Relaxed point defects in Cd2AgInS4 (Pmn21)

Each is one defect in a periodic cell, named by the atoms that it adds and removes. Nearby atoms may have rearranged, and its site needn't be the most stable one. Unless it was free, the lattice is the bulk crystal's, which may come from another functional.

One S vacancy (Ag6Cd12In6S23, charge +2), relaxed in r2SCAN+rVV10:
47
Lattice="0 7.0855 -6.7271 8.2771 0 -6.7271 -8.2771 -7.0855 -6.7271" pbc="T T T"
S -0.106 -1.163 -17.697
In -0.695 0.878 -16.587
S 0.028 -5.889 -14.386
S -2.07 -2.329 -14.332
S 2.044 -2.269 -14.266
S -3.965 1.091 -14.294
S 4.126 1.13 -14.28
S -0.03 1.258 -14.316
S 6.173 4.749 -14.185
Cd -2.067 -4.743 -13.601
In -4.129 -1.259 -13.52
Cd 2.102 2.377 -13.487
Ag -0.062 -1.121 -13.411
Cd -2.052 2.467 -13.351
S -4.204 -1.261 -11.055
S -2.005 -4.6 -11.044
S 4.196 -1.364 -11.029
S 2.083 2.309 -10.956
S -0.028 -1.067 -10.904
S 6.178 2.178 -10.922
S -2.035 2.413 -10.857
S 4.155 5.874 -10.919
Ag -3.989 -5.902 -10.131
Cd -6.294 -2.283 -10.091
Ag 4.059 0.982 -10.073
In 0.014 1.296 -10.1
Cd 6.155 4.544 -10.139
Cd 2.079 4.693 -10.075
Cd -2.098 -2.259 -10.045
Ag -3.661 0.828 -9.936
Cd 2.092 -1.718 -9.843
S 4.128 1.101 -7.551
S 0.038 1.273 -7.636
Cd -6.065 -4.737 -7.493
S -2.099 -2.284 -7.546
S 2.086 -2.29 -7.457
S 2.101 4.72 -7.54
In -4.155 -1.2 -6.754
Ag 0.035 5.921 -6.779
Ag -0.035 -1.067 -6.706
Cd -2.063 2.329 -6.724
In 4.159 -1.193 -6.647
Cd 2.113 2.342 -6.643
S 0.033 -1.18 -4.198
S 2.06 2.339 -4.082
In -0.014 1.14 -3.419
Cd -1.996 -2.3 -3.228

One S vacancy (Ag6Cd12In6S23, charge -2), relaxed in r2SCAN+rVV10:
47
Lattice="0 7.0855 -6.7271 8.2771 0 -6.7271 -8.2771 -7.0855 -6.7271" pbc="T T T"
S 0.022 -1.376 -17.903
In 0.065 0.834 -16.486
S 0.083 -5.764 -14.416
S -1.941 -2.19 -14.262
S 1.972 -2.224 -14.292
S 6.122 4.741 -14.298
S -3.882 1.255 -14.191
S 3.85 1.173 -14.121
Ag -0.006 -0.245 -13.887
Cd -1.982 -4.639 -13.398
In -4.022 -1.097 -13.445
Cd -1.479 2.22 -13.363
Cd 1.386 2.223 -13.376
S 0.006 -1.048 -11.089
S 1.95 -4.82 -10.955
S -4.09 -1.25 -10.964
S 4.098 -1.297 -11.04
S 4.158 5.837 -10.999
S -1.873 -4.819 -10.898
S 6.194 2.259 -10.909
S -2.114 2.254 -10.793
S 2.029 2.31 -10.802
Cd 1.968 -2.433 -10.155
Cd -6.218 -2.406 -10.129
Cd -1.964 -2.415 -10.13
Cd 2.084 4.721 -10.069
Cd 6.268 4.693 -10.101
Ag -3.972 -5.926 -10.024
Ag 4.094 1.043 -10.042
In -0.031 1.19 -10.013
Ag -4.296 1.15 -9.949
S -2.129 -2.411 -7.559
S 2.054 -2.425 -7.573
S 4.197 1.148 -7.498
S -0.057 1.264 -7.531
S 2.219 4.809 -7.531
Ag -0.013 6.008 -6.934
In -4.167 -1.216 -6.81
Ag -0.029 -1.18 -6.755
In 4.065 -1.23 -6.756
Cd -6.057 -4.654 -6.727
Cd -2.261 2.327 -6.748
Cd 2.101 2.386 -6.726
S -0.011 -1.168 -4.172
S 2.122 2.232 -4.179
Cd -2.114 -2.407 -3.393
In 0.008 1.196 -3.422

One S vacancy (Ag6Cd12In6S23, charge +1, atomic moments summing to 0.6 μB), relaxed in r2SCAN+rVV10:
47
Lattice="0 7.0855 -6.7271 8.2771 0 -6.7271 -8.2771 -7.0855 -6.7271" pbc="T T T"
S -0.054 -1.224 -17.731
In -1.169 0.53 -16.313
S 0.001 -5.863 -14.416
S -2.069 -2.312 -14.378
S 2.016 -2.237 -14.282
S 4.155 1.148 -14.262
S -4 1.163 -14.257
S 0.065 1.377 -14.305
S 6.177 4.768 -14.195
Cd -2.066 -4.689 -13.526
In -4.101 -1.212 -13.534
Ag -0.098 -0.998 -13.461
Cd 2.148 2.403 -13.417
Cd -1.979 2.469 -13.361
S -4.194 -1.249 -11.065
S -1.887 -4.615 -11.046
S 4.159 -1.433 -11.048
S -0.048 -1.06 -10.925
S 6.173 2.124 -10.946
S 2.121 2.304 -10.885
S -2.036 2.417 -10.852
S 4.162 5.849 -10.932
Ag -3.957 -5.873 -10.157
Cd 6.212 4.507 -10.215
Cd -6.287 -2.31 -10.121
Cd -2.109 -2.335 -10.089
Ag 4.081 0.897 -10.073
In 0.014 1.291 -10.12
Cd 2.089 4.702 -10.07
Ag -3.674 0.833 -9.926
Cd 2.046 -1.745 -9.844
S -2.116 -2.271 -7.571
S 4.158 1.119 -7.563
S 0.065 1.282 -7.647
S 2.122 4.755 -7.543
Cd -6.116 -4.703 -7.388
S 2.097 -2.267 -7.449
In -4.17 -1.197 -6.777
Ag 0.045 5.968 -6.771
In 4.164 -1.166 -6.651
Ag -0.056 -1.064 -6.719
Cd -2.029 2.345 -6.739
Cd 2.141 2.37 -6.672
S 0.033 -1.192 -4.204
S 2.088 2.304 -4.112
In 0.007 1.14 -3.435
Cd -2.007 -2.295 -3.235

One S vacancy (Ag6Cd12In6S23, charge -1, atomic moments summing to 0.6 μB), relaxed in r2SCAN+rVV10:
47
Lattice="0 7.0855 -6.7271 8.2771 0 -6.7271 -8.2771 -7.0855 -6.7271" pbc="T T T"
S 0.023 -1.219 -17.743
In 0.05 1.016 -16.501
S 0.051 -5.813 -14.374
S 1.965 -2.199 -14.257
S 6.14 4.727 -14.285
S -1.945 -2.177 -14.237
S 3.949 1.111 -14.184
S -3.972 1.239 -14.203
Ag -0.007 -0.245 -13.87
In -4.065 -1.122 -13.457
Cd -1.583 2.144 -13.455
Cd 1.549 2.126 -13.487
Cd -1.999 -4.654 -13.401
S 0.01 -1.051 -11.115
S -4.1 -1.255 -10.976
S 4.122 -1.277 -11.02
S 4.149 5.843 -10.994
S -1.912 -4.803 -10.87
S 1.974 -4.79 -10.905
S -2.066 2.277 -10.889
S 2.011 2.315 -10.908
S 6.208 2.294 -10.893
Cd -6.211 -2.385 -10.091
Cd -1.965 -2.375 -10.138
Cd 1.983 -2.377 -10.143
Ag 4.081 1.089 -10.059
Cd 2.07 4.711 -10.084
Cd 6.251 4.715 -10.077
Ag -4.035 -5.936 -10.031
Ag -4.222 1.139 -10.008
In -0.018 1.19 -10.046
S -2.097 -2.469 -7.568
S 2.051 -2.471 -7.568
S -0.042 1.234 -7.57
S 4.187 1.12 -7.506
S 2.178 4.78 -7.535
In -4.132 -1.267 -6.782
Ag -0.013 5.957 -6.811
Cd -6.14 -4.652 -6.71
In 4.07 -1.261 -6.749
Ag -0.023 -1.193 -6.749
Cd -2.212 2.318 -6.727
Cd 2.097 2.356 -6.72
S -0.008 -1.15 -4.179
S 2.087 2.277 -4.17
Cd -2.089 -2.404 -3.383
In 0.002 1.197 -3.389

One Ag vacancy (Ag5Cd12In6S24, charge -1), relaxed in r2SCAN+rVV10:
47
Lattice="0 7.0855 -6.7271 8.2771 0 -6.7271 -8.2771 -7.0855 -6.7271" pbc="T T T"
S 0.007 -1.124 -17.646
In 0.003 1.201 -16.768
S -0.005 -5.832 -14.353
S 0.002 1.065 -14.324
S 4.145 1.12 -14.265
S 6.186 4.759 -14.289
S -1.992 -2.241 -14.206
S 1.986 -2.243 -14.215
S -4.156 1.13 -14.249
Cd -2.07 -4.641 -13.456
In -4.091 -1.224 -13.467
Cd -2.015 2.309 -13.498
Cd 2.013 2.308 -13.492
S 0.003 -1.115 -11.081
S -4.137 -1.259 -10.99
S 4.142 -1.244 -11.011
S 4.158 5.841 -10.993
S -2.033 -4.76 -10.903
S 2.031 -4.751 -10.907
S -2.031 2.319 -10.932
S 2.029 2.33 -10.928
S 6.239 2.354 -10.903
Ag -4.148 -5.945 -10.065
Cd -1.989 -2.323 -10.12
Cd 1.997 -2.317 -10.128
Ag -4.148 1.128 -10.09
In -0.003 1.139 -10.136
Ag 4.127 1.134 -10.094
Cd 2.068 4.722 -10.087
Cd -6.22 -2.337 -10.005
Cd 6.24 4.754 -9.993
S -2.093 -2.34 -7.558
S 2.11 -2.342 -7.562
S 0.001 1.242 -7.649
S 4.162 1.13 -7.541
S 2.108 4.763 -7.547
In -4.176 -1.246 -6.771
Cd -6.2 -4.646 -6.737
In 4.144 -1.21 -6.737
Ag 0.006 -1.142 -6.723
Cd -2.081 2.354 -6.723
Cd 2.084 2.355 -6.729
Ag 0.005 5.961 -6.717
S 0.007 -1.118 -4.175
S 2.035 2.345 -4.185
Cd -2.068 -2.371 -3.382
In -0.004 1.219 -3.363

One Cd vacancy (Ag6Cd11In6S24, charge -2), relaxed in r2SCAN+rVV10:
47
Lattice="0 7.0855 -6.7271 8.2771 0 -6.7271 -8.2771 -7.0855 -6.7271" pbc="T T T"
S 0.028 -1.137 -17.634
In 0.068 1.234 -16.845
S 0.173 -5.706 -14.303
S 4.152 1.125 -14.286
S -0.04 1.229 -14.347
S 6.212 4.775 -14.288
S 2.136 -2.528 -14.208
S -2.107 -2.331 -14.241
S -4.342 1.2 -14.164
Cd -1.964 -4.78 -13.457
Ag 0.132 -1.203 -13.512
In -4.13 -1.104 -13.477
Cd -2.215 2.29 -13.52
Cd 2.062 2.341 -13.487
S 1.982 -4.769 -11.119
S -4.132 -1.258 -10.988
S 4.134 -1.222 -11.015
S 4.148 5.857 -11
S -2.061 -4.807 -10.895
S 0.016 -1.136 -10.918
S -2.067 2.307 -10.923
S 2.025 2.342 -10.926
S 6.247 2.343 -10.91
Cd 2.075 -2.488 -10.162
Cd -2.057 -2.389 -10.103
Ag 4.134 1.146 -10.081
Ag -4.301 1.179 -10.136
In -0.024 1.194 -10.124
Cd 2.057 4.749 -10.068
Cd -6.199 -2.373 -9.965
Cd 6.243 4.756 -10.049
Ag -4.165 -5.95 -9.92
S 2.117 -2.325 -7.579
S 0.009 1.248 -7.648
S -2.096 -2.333 -7.545
S 4.161 1.138 -7.534
S 2.107 4.76 -7.537
In -4.217 -1.257 -6.792
In 4.156 -1.204 -6.746
Ag 0.001 -1.141 -6.726
Cd -2.075 2.361 -6.722
Cd 2.092 2.371 -6.696
Ag 0.023 6.112 -6.75
S -0.001 -1.1 -4.178
S 2.027 2.317 -4.188
Cd -2.072 -2.366 -3.399
In -0.003 1.225 -3.246

One Cd vacancy (Ag6Cd11In6S24, charge -1, atomic moments summing to 0.7 μB), relaxed in r2SCAN+rVV10:
47
Lattice="0 7.0855 -6.7271 8.2771 0 -6.7271 -8.2771 -7.0855 -6.7271" pbc="T T T"
S 0.02 -1.139 -17.639
In 0.076 1.232 -16.855
S 0.188 -5.697 -14.301
S 4.157 1.105 -14.29
S -0.001 1.199 -14.349
S 6.209 4.786 -14.275
S 2.077 -2.45 -14.222
S -2.113 -2.335 -14.232
S -4.266 1.191 -14.213
Ag 0.073 -1.181 -13.498
In -4.15 -1.117 -13.462
Cd -2.163 2.29 -13.487
Cd 2.089 2.347 -13.467
Cd -1.968 -4.797 -13.45
S 1.999 -4.78 -11.135
S -4.142 -1.233 -10.976
S 4.13 -1.234 -11.011
S 4.139 5.864 -10.994
S -2.058 -4.807 -10.884
S 0.016 -1.148 -10.916
S -2.059 2.304 -10.911
S 2.034 2.338 -10.916
S 6.247 2.348 -10.906
Cd 2.079 -2.497 -10.148
Cd -2.062 -2.386 -10.106
Ag 4.142 1.137 -10.085
Ag -4.291 1.202 -10.124
In -0.01 1.189 -10.115
Cd 2.046 4.744 -10.075
Cd 6.226 4.753 -10.052
Ag -4.203 -5.95 -9.966
Cd -6.208 -2.386 -10.008
S 2.111 -2.333 -7.575
S 0.002 1.239 -7.642
S -2.093 -2.354 -7.549
S 4.161 1.146 -7.538
S 2.09 4.78 -7.537
In -4.189 -1.266 -6.771
In 4.145 -1.196 -6.746
Ag 0 -1.145 -6.723
Cd -2.075 2.366 -6.721
Cd 2.083 2.373 -6.724
Ag 0.022 6.123 -6.747
S -0.007 -1.101 -4.178
S 2.024 2.319 -4.204
Cd -2.069 -2.365 -3.383
In -0.012 1.216 -3.255

One In vacancy (Ag6Cd12In5S24, charge -2, atomic moments summing to 0.7 μB), relaxed in r2SCAN+rVV10:
47
Lattice="0 7.0855 -6.7271 8.2771 0 -6.7271 -8.2771 -7.0855 -6.7271" pbc="T T T"
S 0.002 -0.968 -17.579
S -0.031 1.226 -14.589
S 0.025 -5.838 -14.379
S -2.09 -2.353 -14.264
S 2.082 -2.346 -14.277
S -4.138 1.135 -14.268
S 4.123 1.145 -14.286
S 6.203 4.791 -14.292
Ag 0.003 -0.983 -13.468
Cd -1.954 2.263 -13.48
Cd 1.911 2.273 -13.526
In -4.103 -1.189 -13.443
Cd -2.005 -4.734 -13.301
S -4.113 -1.215 -10.961
S 4.121 -1.227 -11.004
S 4.153 5.845 -10.979
S 1.79 -4.893 -10.852
S 0.036 -1.149 -10.9
S -2.055 2.307 -10.893
S 2.039 2.336 -10.936
S 6.238 2.348 -10.921
S -1.926 -4.832 -10.832
Cd 2.084 -2.561 -10.152
Ag -4.323 1.242 -10.157
Ag -4.047 -5.873 -10.12
Cd -2.038 -2.465 -10.12
Cd -6.317 -2.257 -10.122
Ag 4.139 1.149 -10.073
In 0.008 1.182 -10.114
Cd 2.066 4.73 -10.081
Cd 6.347 4.806 -10.11
S 2.128 -2.346 -7.571
S 0.009 1.255 -7.626
S -2.116 -2.348 -7.544
S 4.186 1.136 -7.526
S 2.106 4.776 -7.536
In -4.157 -1.206 -6.764
Ag 0.007 -1.166 -6.768
In 4.137 -1.21 -6.725
Cd -2.099 2.376 -6.741
Cd 2.112 2.364 -6.716
Cd -6.168 -4.729 -6.558
Ag 0.022 5.994 -6.576
S 0.01 -1.109 -4.199
S 2.081 2.357 -4.169
Cd -2.072 -2.355 -3.392
In 0.01 1.237 -3.37

One interstitial S atom (Ag6Cd12In6S25, charge -2), loosely relaxed in r2SCAN+rVV10:
49
Lattice="0 7.0855 -6.7271 8.2771 0 -6.7271 -8.2771 -7.0855 -6.7271" pbc="T T T"
S -0.152 -1.119 -17.67
S 1.706 2.12 -17.535
In -0.272 1.139 -16.631
S -4.138 0.969 -14.466
S 0.081 -5.854 -14.383
S 2.008 -2.231 -14.417
S 6.194 4.68 -14.385
S -2.108 -2.418 -14.285
S 4.12 0.973 -14.323
S -0.14 1.241 -14.181
In -4.157 -1.26 -13.527
Cd 2.107 2.24 -13.491
Cd -1.95 -4.785 -13.369
Ag -0.041 -1.174 -13.425
Cd -2.231 2.421 -13.354
S -4.117 -1.203 -11.071
S 6.318 2.363 -11.058
S 4.085 5.744 -11.059
S -2.188 -4.728 -10.868
S 0.197 -1.264 -10.905
S 2.116 2.353 -10.932
S 4.191 -0.692 -10.788
S -1.774 2.154 -10.698
Cd 2.375 -2.498 -10.26
Ag -4.264 -6.047 -10.241
Cd -6.264 -2.202 -10.17
Ag -4.197 1.257 -10.186
Cd -2.004 -2.28 -10.142
Cd 1.966 4.717 -10.085
Cd 6.158 4.672 -10.086
In 0.236 1.033 -10.011
Ag 4.262 1.592 -9.823
S 2.19 -2.452 -7.666
S -2.001 -2.242 -7.654
S 0.103 1.11 -7.535
S 2.043 4.706 -7.544
S 4.198 1.118 -7.372
Cd -2.096 2.236 -6.91
In 4.172 -1.299 -6.806
Ag -0.081 5.954 -6.751
Cd -6.092 -4.673 -6.719
Ag 0.146 -1.328 -6.717
Cd 2.094 2.337 -6.659
In -4.132 -1.373 -6.565
S -4.18 -3.598 -5.364
S -0.061 -1.141 -4.183
S 1.997 2.411 -4.148
Cd -2.253 -2.412 -3.535
In -0.015 1.197 -3.397

One interstitial S atom (Ag6Cd12In6S25, charge -1, atomic moments summing to 0.7 μB), relaxed in r2SCAN+rVV10:
49
Lattice="0 7.0855 -6.7271 8.2771 0 -6.7271 -8.2771 -7.0855 -6.7271" pbc="T T T"
S -0.114 -1.203 -17.684
S 1.76 2.102 -17.54
In -0.238 1.063 -16.701
S 0.06 -5.838 -14.374
S 2.029 -2.268 -14.391
S 4.134 1.032 -14.388
S 6.181 4.7 -14.377
S -2.131 -2.387 -14.292
S -4.149 1.094 -14.297
S -0.136 1.24 -14.249
In -4.16 -1.221 -13.494
Ag -0.04 -1.154 -13.469
Cd 2.089 2.237 -13.541
Cd -1.999 -4.771 -13.403
Cd -2.176 2.461 -13.3
S 6.327 2.314 -11.059
S -4.118 -1.238 -11.037
S 2.09 2.306 -10.974
S 4.089 5.754 -11.029
S -2.172 -4.799 -10.89
S 0.145 -1.307 -10.943
S 4.146 -0.668 -10.869
S -1.761 2.151 -10.739
Ag -4.144 1.238 -10.255
Cd 2.269 -2.48 -10.179
Cd -6.243 -2.308 -10.164
Ag -4.218 -6.071 -10.077
Cd -2.023 -2.369 -10.145
Cd 6.16 4.641 -10.093
Cd 1.977 4.676 -10.093
In 0.22 0.978 -10.042
Ag 4.233 1.61 -9.893
S 2.161 -2.426 -7.626
S -2.026 -2.269 -7.646
S 0.103 1.133 -7.576
S 2.065 4.727 -7.554
S 4.179 1.103 -7.444
Cd -2.076 2.257 -6.911
In 4.163 -1.289 -6.775
Ag -0.061 5.963 -6.766
In -4.138 -1.287 -6.683
Ag 0.098 -1.265 -6.714
Cd 2.102 2.348 -6.677
Cd -6.148 -4.633 -6.633
S -4.143 -3.365 -5.141
S -0.049 -1.166 -4.184
S 2.042 2.329 -4.161
Cd -2.216 -2.38 -3.495
In 0.012 1.169 -3.382

One interstitial Ag atom (Ag7Cd12In6S24, charge +1), loosely relaxed in r2SCAN+rVV10:
49
Lattice="0 7.0855 -6.7271 8.2771 0 -6.7271 -8.2771 -7.0855 -6.7271" pbc="T T T"
S -0.009 -1.121 -17.679
In -0.019 1.206 -16.862
Ag 4.164 3.482 -15.575
S -0.02 -5.867 -14.385
S -0.02 1.237 -14.396
S -2.102 -2.318 -14.296
S 2.083 -2.35 -14.296
S -4.153 1.118 -14.29
S 6.161 4.745 -14.345
S 4.147 1.097 -14.249
Cd -2.073 -4.709 -13.482
In -4.145 -1.212 -13.492
Ag 0.001 -1.137 -13.512
Cd -2.101 2.324 -13.475
Cd 2.022 2.31 -13.424
S -2.049 -4.765 -10.95
S -4.149 -1.273 -11.024
S 4.142 -1.254 -11.038
S -0.101 -1.054 -10.977
S 4.166 5.861 -10.993
S 2.027 -4.729 -10.931
S 2.026 2.328 -10.914
S 6.227 2.314 -10.894
S -2.077 2.378 -10.922
Cd 1.928 -2.259 -10.236
Ag -4.139 -5.94 -10.088
Cd -6.246 -2.351 -10.108
Cd -2.082 -2.385 -10.11
Ag -4.177 1.053 -10.146
Ag 4.109 1.114 -10.117
In -0.037 1.252 -10.103
Cd 2.105 4.72 -10.084
Cd 6.232 4.725 -10.096
S -2.082 -2.359 -7.575
S 2.162 -2.35 -7.619
S 4.148 1.148 -7.592
S 0.016 1.227 -7.647
S 2.093 4.746 -7.564
Cd -6.217 -4.759 -6.756
In -4.135 -1.277 -6.782
Ag 0.009 -1.158 -6.81
In 4.16 -1.127 -6.706
Cd -2.021 2.321 -6.674
Cd 2.092 2.356 -6.732
Ag 0.018 5.947 -6.746
S 0.127 -1.07 -4.278
S 2.064 2.343 -4.203
Cd -1.918 -2.231 -3.518
In 0.027 1.24 -3.39

One interstitial Cd atom (Ag6Cd13In6S24, charge +2), loosely relaxed in r2SCAN+rVV10:
49
Lattice="0 7.0855 -6.7271 8.2771 0 -6.7271 -8.2771 -7.0855 -6.7271" pbc="T T T"
S -0.001 -1.151 -17.65
In -0.002 1.117 -16.778
S -3.87 0.989 -14.409
S 0.03 -5.748 -14.32
S 4.119 1.115 -14.307
S 0.02 1.304 -14.348
S -2.03 -2.451 -14.237
S 2.087 -2.408 -14.232
S 6.209 4.781 -14.239
Ag 0.014 -0.984 -13.475
In -4.087 -1.292 -13.449
Cd 2.127 2.336 -13.384
Cd -2.039 2.414 -13.378
Cd 0.014 -3.471 -12.389
S -1.925 -4.66 -11.023
S 1.933 -4.676 -11.044
S -4.179 -1.177 -10.991
S 4.155 -1.246 -10.976
S 4.192 5.843 -10.959
S 0.005 -1.136 -10.855
S 2.028 2.342 -10.872
S 6.234 2.29 -10.902
S -2.078 2.359 -10.874
Ag -4.118 -5.93 -10.216
Cd -6.233 -2.351 -10.077
Ag 4.115 1.134 -10.135
Ag -4.19 1.187 -10.099
In -0.026 1.271 -10.078
Cd 2.092 4.749 -10.064
Cd 6.242 4.673 -10.093
Cd -2.159 -2.255 -9.985
Cd 2.144 -2.293 -9.94
S 3.914 1.001 -7.601
S -0.055 1.209 -7.627
S 2.052 -2.363 -7.458
S -2.12 -2.306 -7.498
S 2.11 4.78 -7.526
Cd -5.881 -4.925 -6.955
Cd 5.944 2.127 -6.928
In 4.128 -1.291 -6.691
In -4.161 -1.185 -6.698
Ag -0.02 -1.12 -6.659
Cd -2.106 2.366 -6.726
Cd 1.968 2.39 -6.703
Ag 0.023 6.019 -6.736
S 2.062 2.349 -4.165
S 0.033 -1.116 -4.141
In 0.015 1.213 -3.373
Cd -2.031 -2.317 -3.317

One interstitial Cd atom (Ag6Cd13In6S24, charge +1, atomic moments summing to 0.7 μB), relaxed in r2SCAN+rVV10:
49
Lattice="0 7.0855 -6.7271 8.2771 0 -6.7271 -8.2771 -7.0855 -6.7271" pbc="T T T"
S 0.006 -1.167 -17.638
In -0.007 1.116 -16.781
S 0.017 -5.838 -14.373
S -2.092 -2.395 -14.285
S 2.143 -2.355 -14.276
S -3.972 1.05 -14.342
S 4.147 1.131 -14.272
S 0.015 1.314 -14.344
S 6.188 4.782 -14.254
Cd -2.248 -4.894 -13.595
In -4.12 -1.261 -13.47
Ag 0.009 -0.991 -13.504
Cd 2.124 2.347 -13.399
Cd -2.055 2.404 -13.378
Cd 0.005 -3.456 -12.313
S -4.132 -1.208 -11.008
S 4.151 -1.247 -10.994
S 4.16 5.841 -10.992
S -2.032 -4.778 -10.937
S 2.024 -4.778 -10.946
S 6.226 2.299 -10.897
S -2.068 2.354 -10.869
S 2.045 2.366 -10.882
S 0.009 -1.073 -10.849
Ag -4.172 -5.961 -10.146
Cd -6.195 -2.35 -10.09
Ag -4.15 1.146 -10.062
Ag 4.108 1.127 -10.134
Cd 6.217 4.694 -10.105
Cd 2.075 4.76 -10.065
Cd -2.11 -2.324 -10.032
Cd 2.116 -2.332 -10.014
In -0.003 1.294 -10.044
S 3.99 1.051 -7.599
S -0.035 1.251 -7.586
S 2.072 -2.357 -7.514
S -2.078 -2.317 -7.527
S 2.086 4.775 -7.533
Cd -5.997 -4.86 -6.877
In 4.118 -1.254 -6.722
In -4.114 -1.19 -6.726
Ag 0.009 -1.117 -6.716
Cd -2.098 2.387 -6.704
Cd 2.022 2.388 -6.701
Ag 0.002 5.981 -6.713
S 0.016 -1.137 -4.192
S 2.042 2.341 -4.173
In 0.002 1.189 -3.399
Cd -2.045 -2.326 -3.331

One interstitial In atom (Ag6Cd12In7S24, charge +3), loosely relaxed in r2SCAN+rVV10:
49
Lattice="0 7.0855 -6.7271 8.2771 0 -6.7271 -8.2771 -7.0855 -6.7271" pbc="T T T"
S -0.002 -1.145 -17.653
In -0.002 1.105 -16.759
S -3.771 0.946 -14.459
S 0.04 -5.638 -14.256
S 4.112 1.119 -14.311
S 0.032 1.256 -14.331
S -2.038 -2.507 -14.236
S 2.116 -2.441 -14.223
S 6.223 4.802 -14.21
Ag 0.02 -1.035 -13.496
In -4.088 -1.302 -13.439
Cd 2.129 2.324 -13.361
Cd -2.008 2.418 -13.359
In 0.013 -3.509 -12.481
S -1.87 -4.609 -11.082
S 1.878 -4.629 -11.108
S 4.165 -1.259 -10.964
S -4.184 -1.136 -10.986
S 0.007 -1.174 -10.876
S 2.018 2.341 -10.858
S 6.227 2.283 -10.892
S -2.082 2.369 -10.866
S 4.193 5.846 -10.95
Ag -4.112 -5.926 -10.256
Ag 4.102 1.124 -10.154
Cd -6.229 -2.333 -10.086
Ag -4.198 1.224 -10.095
In -0.034 1.27 -10.078
Cd 6.243 4.667 -10.123
Cd -2.176 -2.216 -9.963
Cd 2.096 4.747 -10.047
Cd 2.159 -2.268 -9.906
S 3.818 0.948 -7.625
S -0.079 1.179 -7.63
S -2.111 -2.311 -7.489
S 2.096 4.796 -7.507
S 2.018 -2.385 -7.441
Cd -5.754 -4.958 -7.019
Cd 5.832 2.07 -6.989
In 4.104 -1.328 -6.681
In -4.135 -1.169 -6.677
Cd -2.107 2.373 -6.727
Cd 1.92 2.397 -6.702
Ag 0.027 6.085 -6.742
Ag -0.028 -1.119 -6.599
S 2.074 2.369 -4.156
S 0.041 -1.088 -4.087
In 0.021 1.249 -3.36
Cd -2.019 -2.312 -3.286

One interstitial In atom (Ag6Cd12In7S24, charge +1), loosely relaxed in r2SCAN+rVV10:
49
Lattice="0 7.0855 -6.7271 8.2771 0 -6.7271 -8.2771 -7.0855 -6.7271" pbc="T T T"
S 0.024 -1.142 -17.615
In -0.024 1.188 -16.853
In 4.148 3.388 -15.754
S -0.029 -5.839 -14.404
S 0.014 1.237 -14.391
S 2.081 -2.374 -14.258
S -2.095 -2.333 -14.324
S -4.132 1.112 -14.299
S 4.135 1.052 -14.212
S 6.271 4.857 -14.236
Cd -2.087 -4.713 -13.481
In -4.136 -1.227 -13.543
Ag -0.008 -1.146 -13.541
Cd -2.076 2.323 -13.495
Cd 2.017 2.378 -13.413
S -4.153 -1.379 -11.08
S 1.993 -4.736 -10.951
S 4.148 -1.31 -10.972
S -0.149 -1.043 -11.007
S -2.028 2.39 -10.956
S 4.174 5.867 -11.013
S -2.046 -4.785 -10.949
S 2.069 2.322 -10.907
S 6.222 2.309 -10.906
Cd 1.832 -2.223 -10.193
Ag -4.148 -5.936 -10.099
Cd -6.232 -2.391 -10.057
Cd -2.085 -2.415 -10.092
Ag -4.217 0.855 -10.146
Ag 4.137 1.065 -10.132
In -0.012 1.262 -10.131
Cd 2.117 4.729 -10.111
Cd 6.228 4.719 -10.123
S -0.008 1.292 -7.676
S -2.097 -2.358 -7.571
S 4.133 1.166 -7.602
S 2.082 4.769 -7.594
S 2.04 -2.249 -7.54
Cd -6.208 -4.791 -6.771
Ag -0.084 -1.066 -6.818
Cd 2.084 2.383 -6.754
In -4.146 -1.307 -6.709
In 4.148 -1.118 -6.728
Cd -2.039 2.382 -6.684
Ag 0.103 6.032 -6.66
S 0.142 -1.046 -4.294
S 2.066 2.336 -4.226
Cd -1.819 -2.205 -3.409
In 0.029 1.257 -3.4

One interstitial In atom (Ag6Cd12In7S24, charge +2, atomic moments summing to 0.7 μB), relaxed in r2SCAN+rVV10:
49
Lattice="0 7.0855 -6.7271 8.2771 0 -6.7271 -8.2771 -7.0855 -6.7271" pbc="T T T"
S -0.022 -1.131 -17.67
In -0.052 1.191 -16.857
In 4.158 3.474 -15.776
S -0.036 -5.889 -14.385
S -0.024 1.243 -14.394
S 6.127 4.721 -14.375
S -2.126 -2.327 -14.298
S 2.075 -2.346 -14.259
S -4.159 1.115 -14.272
S 4.146 1.107 -14.22
Ag -0.027 -1.142 -13.564
Cd -2.07 -4.704 -13.474
In -4.163 -1.22 -13.495
Cd -2.112 2.326 -13.496
Cd 1.987 2.298 -13.375
S 4.139 -1.376 -10.964
S -4.174 -1.277 -11.022
S -0.236 -0.988 -11.028
S 4.195 5.869 -10.981
S -2.06 -4.757 -10.945
S 1.981 -4.701 -10.938
S 2.078 2.299 -10.887
S 6.225 2.275 -10.868
S -2.026 2.443 -10.929
Cd 1.734 -2.203 -10.31
Ag -4.182 1.012 -10.189
Ag -4.131 -5.938 -10.067
Cd -2.13 -2.4 -10.073
Cd -6.264 -2.336 -10.073
Ag 4.134 1.01 -10.115
In -0.014 1.279 -10.086
Cd 2.172 4.691 -10.058
Cd 6.236 4.692 -10.089
S 2.19 -2.363 -7.656
S 0.04 1.23 -7.64
S 4.146 1.166 -7.597
S 2.063 4.752 -7.553
S -2.073 -2.342 -7.544
Cd -6.233 -4.772 -6.78
Ag 0.04 -1.163 -6.846
In -4.141 -1.292 -6.741
In 4.158 -1.077 -6.674
Cd 2.106 2.374 -6.706
Ag -0.011 5.944 -6.725
Cd -1.985 2.289 -6.627
S 0.27 -1.018 -4.328
S 2.099 2.374 -4.185
Cd -1.735 -2.144 -3.564
In 0.07 1.272 -3.383
